Relaxed structures: P-62m NaO(10-10) on Fm-3m NaF(100)

3 cells of NaO(10-10) on 8 of NaF(100), with [0001] along [001]; the film is strained by +3.3% and −0.7% in the plane and −0.4% along its normal. The learned potential PET-MAD placed the film on the substrate, for up to three pairs of terminations. DFT then relaxed up to 6 Å on each side of the interface, with the rest of the substrate held and the rest of the film rigid, and the same atoms of each slab alone.

The interface (64 F, 136 Na and 72 O atoms), relaxed in r2SCAN+rVV10:
272
Lattice="3.2144 3.2144 0 -12.8575 12.8575 0 0 0 51.2" pbc="T T F"
F -3.212 3.213 6.704
F 0.002 3.213 6.704
Na -1.607 4.819 6.74
Na 1.608 4.819 6.74
F -6.427 6.427 6.704
F -3.212 6.427 6.704
Na -4.821 8.033 6.74
Na -1.607 8.033 6.74
F -9.641 9.641 6.704
F -6.427 9.641 6.704
Na -8.035 11.248 6.74
Na -4.821 11.248 6.74
F -12.855 12.856 6.704
F -9.641 12.856 6.704
Na -11.25 14.462 6.74
Na -8.035 14.462 6.74
F -1.6 1.611 9.02
Na -3.209 3.217 9.014
Na 0.006 3.217 9.014
F -4.814 4.825 9.02
F -1.6 4.825 9.02
Na -6.423 6.432 9.014
Na -3.209 6.432 9.014
F -8.028 8.04 9.02
F -4.814 8.04 9.02
Na -9.637 9.646 9.014
Na -6.423 9.646 9.014
F -11.243 11.254 9.02
F -8.028 11.254 9.02
Na -12.852 12.86 9.014
Na -9.637 12.86 9.014
F -11.243 14.468 9.02
F 0 0 11.309
Na -1.607 1.607 11.309
Na 1.607 1.607 11.309
F -3.214 3.214 11.309
F 0 3.214 11.309
Na -4.822 4.822 11.309
Na -1.607 4.822 11.309
F -6.429 6.429 11.309
F -3.214 6.429 11.309
Na -8.036 8.036 11.309
Na -4.822 8.036 11.309
F -9.643 9.643 11.309
F -6.429 9.643 11.309
Na -11.25 11.25 11.309
Na -8.036 11.25 11.309
F -9.643 12.857 11.309
Na 0 0 13.582
F -1.607 1.607 13.582
F 1.607 1.607 13.582
Na -3.214 3.214 13.582
Na 0 3.214 13.582
F -4.822 4.822 13.582
F -1.607 4.822 13.582
Na -6.429 6.429 13.582
Na -3.214 6.429 13.582
F -8.036 8.036 13.582
F -4.822 8.036 13.582
Na -9.643 9.643 13.582
Na -6.429 9.643 13.582
F -11.25 11.25 13.582
F -8.036 11.25 13.582
Na -9.643 12.857 13.582
F 0 0 15.855
Na -1.607 1.607 15.855
Na 1.607 1.607 15.855
F -3.214 3.214 15.855
F 0 3.214 15.855
Na -4.822 4.822 15.855
Na -1.607 4.822 15.855
F -6.429 6.429 15.855
F -3.214 6.429 15.855
Na -8.036 8.036 15.855
Na -4.822 8.036 15.855
F -9.643 9.643 15.855
F -6.429 9.643 15.855
Na -11.25 11.25 15.855
Na -8.036 11.25 15.855
F -9.643 12.857 15.855
F 1.631 1.633 18.132
Na -0.017 3.211 18.149
F 1.593 4.816 18.12
F -8.026 8.044 18.142
F -4.853 8.002 18.128
Na -6.422 9.654 18.12
F -11.191 11.295 18.134
F -8.002 11.296 18.145
Na -12.832 12.881 18.111
Na -9.593 12.912 18.144
F -1.644 4.784 18.173
Na -3.25 6.381 18.169
Na -0.048 6.403 18.172
F -1.652 7.997 18.176
Na -3.242 9.603 18.156
Na -9.6 9.679 18.153
Na 1.663 1.667 20.402
Na 1.574 4.808 20.363
Na -4.903 7.952 20.385
Na -8.012 8.059 20.424
F -6.419 9.677 20.372
Na -11.105 11.365 20.406
Na -7.957 11.363 20.436
F -12.789 12.899 20.355
F -0.01 3.175 20.46
Na -1.698 4.725 20.521
F -3.316 6.332 20.477
F -0.099 6.342 20.485
Na -1.71 7.933 20.535
F -3.317 9.562 20.47
F -9.532 9.73 20.477
F -9.523 13.011 20.457
Na 0.099 0.118 22.546
F 1.666 4.671 22.504
F -5.124 7.914 22.546
Na -6.379 9.693 22.554
F -11.067 11.655 22.614
Na -3.531 6.343 22.743
F -7.75 11.351 22.664
F -1.899 4.717 22.847
Na -0.041 6.066 22.843
Na -9.565 10.012 22.94
Na -9.214 13.057 22.871
Na -0.094 3.183 22.981
F -1.712 7.743 22.995
Na -3.416 9.402 23.086
F -8.084 8.196 23.284
F -11.08 14.539 23.285
Na -10.899 12.666 24.95
Na -6.502 8.393 25.043
Na -2.206 4.288 25.062
O 0.914 5.27 25.133
Na -6.61 11.569 25.147
O -8.659 12.64 25.131
Na 1.912 3.085 25.214
O -0.021 4.071 25.191
O -4.178 8.421 25.179
O -7.466 13.592 25.156
Na -2.133 7.505 25.271
O -3.079 9.46 25.334
O -12.38 13.112 26.698
Na -0.53 2.391 26.804
O -2.602 5.737 26.803
O -8.019 8.854 26.814
O -6.934 9.921 26.758
Na -9.071 10.937 26.786
O -11.293 14.175 26.806
O -3.655 4.639 26.859
Na -0.316 5.491 26.95
Na -4.692 6.758 26.874
Na -4.593 9.768 26.934
Na -8.922 13.994 26.869
Na 2.04 3.062 28.401
Na -2.211 7.415 28.423
Na -6.53 11.665 28.396
O 0.003 4.043 28.64
O 1.109 5.118 28.64
O -4.269 8.346 28.649
O -8.585 12.61 28.625
O -7.499 13.706 28.62
O -3.179 9.435 28.668
Na -2.392 4.358 28.818
Na -6.702 8.633 28.796
Na -11.004 12.889 28.775
Na -0.279 2.205 30.195
Na -4.565 6.49 30.195
Na -8.851 10.776 30.195
O -2.167 6.214 30.376
O -1.035 7.268 30.374
O -6.453 10.5 30.376
O -5.321 11.553 30.374
O -10.739 14.786 30.376
O -9.607 15.839 30.374
Na -0.098 5.234 30.56
Na -4.384 9.52 30.56
Na -8.67 13.806 30.56
O -1.618 2.46 32.13
Na 1.83 3.322 32.13
O -0.511 3.514 32.13
Na -2.634 4.564 32.129
O -5.904 6.746 32.13
Na -2.456 7.608 32.13
O -4.797 7.8 32.13
Na -6.92 8.85 32.129
O -10.19 11.032 32.13
Na -6.742 11.894 32.13
O -9.083 12.085 32.13
Na -11.206 13.136 32.129
Na -0.098 5.233 33.7
Na -4.384 9.519 33.7
Na -8.67 13.805 33.7
O -2.167 6.214 33.884
O -1.035 7.267 33.887
O -6.453 10.5 33.884
O -5.321 11.553 33.887
O -10.739 14.786 33.884
O -9.607 15.839 33.887
Na -0.278 2.203 34.063
Na -4.564 6.489 34.063
Na -8.85 10.775 34.063
Na -2.422 4.348 35.459
Na -6.708 8.633 35.459
Na -10.994 12.919 35.459
O -0.024 4.071 35.64
O 1.108 5.125 35.638
O -4.31 8.357 35.64
O -3.178 9.411 35.638
O -8.595 12.643 35.64
O -7.464 13.696 35.638
Na 2.045 3.091 35.824
Na -2.241 7.377 35.824
Na -6.527 11.663 35.824
Na -0.491 2.421 37.393
O -3.761 4.603 37.394
Na -0.313 5.465 37.394
O -2.654 5.657 37.394
Na -4.777 6.707 37.393
O -8.047 8.889 37.394
Na -4.599 9.751 37.394
O -6.94 9.943 37.394
Na -9.063 10.993 37.393
O -12.332 13.175 37.394
Na -8.885 14.037 37.394
O -11.226 14.228 37.394
Na 2.045 3.09 38.963
Na -2.241 7.376 38.963
Na -6.527 11.662 38.963
O -0.024 4.071 39.148
O -4.31 8.357 39.148
O -8.596 12.643 39.148
O 1.108 5.124 39.151
O -3.178 9.41 39.151
O -7.464 13.696 39.151
Na -2.421 4.346 39.327
Na -6.707 8.632 39.327
Na -10.993 12.918 39.327
Na -0.272 2.202 40.724
Na -4.558 6.488 40.724
Na -8.844 10.773 40.724
O -2.139 6.192 40.878
O -1.047 7.275 40.881
O -6.425 10.478 40.878
O -5.332 11.561 40.881
O -10.711 14.764 40.878
O -9.618 15.847 40.881
Na -0.094 5.239 41.1
Na -4.38 9.525 41.1
Na -8.666 13.811 41.1
Na 1.818 3.328 42.594
Na -2.467 7.614 42.594
Na -6.753 11.9 42.594
O -1.592 2.442 42.745
Na -2.637 4.564 42.682
O -5.878 6.727 42.745
Na -6.922 8.85 42.682
O -10.164 11.013 42.745
Na -11.208 13.136 42.682
O -0.512 3.52 42.753
O -4.798 7.806 42.753
O -9.084 12.091 42.753
Na -0.181 5.325 44.244
Na -4.467 9.611 44.244
Na -8.753 13.897 44.244
O -2.161 6.232 44.308
O -1.096 7.306 44.326
O -6.447 10.518 44.308
O -5.381 11.592 44.326
O -10.733 14.803 44.308
O -9.667 15.878 44.326
Na -0.06 1.992 44.511
Na -4.346 6.278 44.511
Na -8.631 10.564 44.511

The strained slab of P-62m NaO(10-10) alone (72 Na and 72 O atoms), relaxed in r2SCAN+rVV10:
144
Lattice="3.2144 3.2144 0 -12.8575 12.8575 0 0 0 33.6" pbc="T T F"
Na -2.193 4.126 7.039
Na -6.478 8.412 7.038
Na -10.766 12.699 7.039
O -0.024 4.099 7.246
O 1.047 5.172 7.244
O -4.309 8.385 7.245
O -3.239 9.457 7.244
O -8.597 12.672 7.246
O -7.526 13.745 7.244
Na 1.953 3.195 7.322
Na -2.332 7.481 7.321
Na -6.62 11.768 7.321
O -3.74 4.598 8.798
O -2.664 5.673 8.798
O -8.026 8.884 8.797
O -6.951 9.959 8.796
O -12.312 13.17 8.799
O -11.237 14.245 8.798
Na -0.499 2.432 8.853
Na -4.784 6.718 8.852
Na -9.071 11.004 8.852
Na -0.336 5.484 8.959
Na -4.622 9.77 8.958
Na -8.908 14.056 8.96
Na 2.04 3.106 10.445
Na -2.246 7.392 10.445
Na -6.531 11.678 10.444
O -0.008 4.059 10.681
O 1.088 5.146 10.683
O -4.294 8.345 10.681
O -3.198 9.432 10.682
O -8.58 12.631 10.681
O -7.484 13.718 10.683
Na -2.424 4.354 10.815
Na -6.71 8.64 10.814
Na -10.996 12.925 10.815
Na -0.29 2.217 12.232
Na -4.576 6.503 12.232
Na -8.862 10.789 12.232
O -2.178 6.226 12.412
O -1.046 7.28 12.411
O -6.463 10.512 12.412
O -5.332 11.566 12.411
O -10.749 14.798 12.412
O -9.618 15.852 12.411
Na -0.109 5.247 12.597
Na -4.395 9.533 12.597
Na -8.681 13.819 12.597
O -1.629 2.473 14.166
Na 1.819 3.335 14.167
O -0.522 3.526 14.167
Na -2.645 4.576 14.166
O -5.915 6.759 14.166
Na -2.467 7.621 14.167
O -4.808 7.812 14.167
Na -6.931 8.862 14.166
O -10.2 11.044 14.166
Na -6.753 11.907 14.167
O -9.094 12.098 14.167
Na -11.217 13.148 14.166
Na -0.109 5.245 15.736
Na -4.395 9.531 15.736
Na -8.681 13.817 15.736
O -2.178 6.226 15.92
O -1.046 7.279 15.924
O -6.464 10.512 15.92
O -5.332 11.565 15.924
O -10.75 14.798 15.92
O -9.618 15.851 15.924
Na -0.289 2.216 16.1
Na -4.575 6.501 16.1
Na -8.861 10.787 16.1
Na -2.433 4.36 17.496
Na -6.719 8.646 17.496
Na -11.005 12.932 17.496
O -0.035 4.083 17.676
O 1.097 5.137 17.674
O -4.321 8.369 17.676
O -3.189 9.423 17.674
O -8.606 12.655 17.676
O -7.475 13.709 17.674
Na 2.034 3.104 17.861
Na -2.252 7.39 17.861
Na -6.538 11.676 17.861
Na -0.502 2.433 19.429
O -3.772 4.616 19.43
Na -0.324 5.478 19.43
O -2.665 5.669 19.43
Na -4.788 6.719 19.429
O -8.057 8.902 19.43
Na -4.61 9.764 19.43
O -6.951 9.955 19.43
Na -9.074 11.005 19.429
O -12.343 13.187 19.43
Na -8.896 14.05 19.43
O -11.237 14.241 19.43
Na 2.034 3.102 21
Na -2.252 7.388 21
Na -6.538 11.674 21
O -0.035 4.084 21.184
O 1.097 5.136 21.187
O -4.321 8.369 21.184
O -3.189 9.422 21.187
O -8.607 12.655 21.184
O -7.475 13.708 21.187
Na -2.432 4.358 21.364
Na -6.718 8.644 21.364
Na -11.004 12.93 21.364
Na -0.283 2.214 22.761
Na -4.569 6.5 22.761
Na -8.855 10.786 22.761
O -2.15 6.205 22.915
O -1.058 7.287 22.917
O -6.436 10.491 22.915
O -5.343 11.573 22.917
O -10.722 14.777 22.915
O -9.629 15.859 22.917
Na -0.105 5.252 23.137
Na -4.391 9.538 23.137
Na -8.677 13.823 23.137
Na 1.807 3.341 24.631
Na -2.478 7.626 24.631
Na -6.764 11.912 24.631
Na -2.648 4.577 24.718
Na -6.933 8.863 24.718
Na -11.219 13.149 24.718
O -1.603 2.454 24.782
O -0.523 3.532 24.79
O -5.889 6.74 24.782
O -4.809 7.818 24.79
O -10.175 11.026 24.782
O -9.095 12.104 24.79
Na -0.192 5.338 26.28
O -2.172 6.244 26.344
Na -4.478 9.624 26.28
O -6.458 10.53 26.344
Na -8.764 13.909 26.28
O -10.744 14.816 26.344
O -1.107 7.319 26.363
O -5.392 11.604 26.363
O -9.678 15.89 26.363
Na -0.071 2.005 26.547
Na -4.356 6.291 26.547
Na -8.642 10.577 26.547
